Relaxed structures: I4/mmm Mn2Au(001) on Fm-3m Au(100)

4 cells of Mn2Au(001) on 5 of Au(100), with [100] along [01-3]; the film is strained by −1.7% and −1.7% in the plane and +1.8% along its normal. The learned potential PET-MAD placed the film on the substrate, for up to three pairs of terminations. DFT then relaxed up to 6 Å on each side of the interface, with the rest of the substrate held and the rest of the film rigid, and the same atoms of each slab alone.

The interface (42 Au and 24 Mn atoms), relaxed in r2SCAN+rVV10:
66
Lattice="2.9074 5.8147 0 -5.8147 2.9074 0 0 0 38.4" pbc="T T F"
Au -1.451 1.448 7.301
Au -4.358 4.355 7.301
Au -1.451 4.355 7.301
Au 1.456 4.355 7.301
Au -1.451 7.262 7.301
Au -2.906 2.9 9.338
Au 0.001 2.9 9.338
Au -2.906 5.807 9.338
Au 0.001 5.807 9.338
Au -2.906 8.715 9.338
Au -1.447 1.457 11.406
Au -4.354 4.364 11.406
Au -1.447 4.364 11.406
Au 1.46 4.364 11.406
Au -1.447 7.271 11.406
Au -2.864 2.904 13.404
Au -0.018 5.778 13.407
Au -5.785 2.951 13.453
Au -2.946 5.858 13.456
Au 0.011 2.894 13.586
Au -1.791 1.381 15.478
Au -4.208 4.052 15.515
Au 1.693 4.49 15.513
Au -1.505 4.631 15.477
Au -1.496 7.24 16.415
Au -0.002 2.853 16.855
Au -2.276 2.079 18.223
Au -5.052 3.506 18.23
Au -0.792 5.121 18.222
Au -3.568 6.543 18.228
Mn -0.015 2.858 19.584
Mn -2.921 4.311 19.626
Mn 1.439 5.765 19.627
Mn -1.468 7.219 19.688
Mn -2.196 2.132 21.025
Mn -5.104 3.583 21.027
Mn -0.74 5.039 21.025
Mn -3.648 6.49 21.026
Au -0.015 2.857 22.467
Au -2.921 4.311 22.477
Au 1.439 5.764 22.477
Au -1.468 7.218 22.489
Mn -2.193 2.131 23.934
Mn -5.103 3.586 23.933
Mn -0.741 5.035 23.934
Mn -3.651 6.49 23.934
Mn -0.015 2.857 25.303
Mn -2.922 4.311 25.303
Mn 1.439 5.764 25.303
Mn -1.468 7.218 25.303
Au -2.195 2.13 26.755
Au -5.102 3.584 26.755
Au -0.741 5.037 26.755
Au -3.649 6.491 26.755
Mn -0.015 2.857 28.208
Mn -2.922 4.311 28.208
Mn 1.439 5.764 28.208
Mn -1.468 7.218 28.208
Mn -2.195 2.13 29.608
Mn -5.102 3.584 29.608
Mn -0.741 5.037 29.608
Mn -3.649 6.491 29.608
Au -0.015 2.857 31.06
Au -2.922 4.311 31.06
Au 1.439 5.764 31.06
Au -1.468 7.218 31.06

The strained slab of I4/mmm Mn2Au(001) alone (12 Au and 24 Mn atoms), relaxed in r2SCAN+rVV10:
36
Lattice="2.9074 5.8147 0 -5.8147 2.9074 0 0 0 25.6" pbc="T T F"
Mn -0.014 2.856 7.078
Mn -2.921 4.309 7.078
Mn 1.44 5.763 7.078
Mn -1.468 7.217 7.078
Mn -2.194 2.129 8.436
Mn -5.102 3.583 8.436
Mn -0.741 5.036 8.436
Mn -3.648 6.49 8.436
Au -0.014 2.856 9.935
Au -2.921 4.31 9.935
Au 1.44 5.763 9.935
Au -1.468 7.217 9.935
Mn -2.194 2.129 11.393
Mn -5.102 3.583 11.393
Mn -0.741 5.036 11.393
Mn -3.648 6.49 11.393
Mn -0.014 2.856 12.774
Mn -2.921 4.31 12.774
Mn 1.44 5.763 12.774
Mn -1.468 7.217 12.774
Au -2.194 2.129 14.226
Au -5.102 3.583 14.226
Au -0.741 5.036 14.226
Au -3.648 6.49 14.226
Mn -0.014 2.856 15.679
Mn -2.921 4.31 15.679
Mn 1.44 5.763 15.679
Mn -1.468 7.217 15.679
Mn -2.194 2.129 17.079
Mn -5.102 3.583 17.079
Mn -0.741 5.036 17.079
Mn -3.648 6.49 17.079
Au -0.014 2.856 18.531
Au -2.921 4.31 18.531
Au 1.44 5.763 18.531
Au -1.468 7.217 18.531
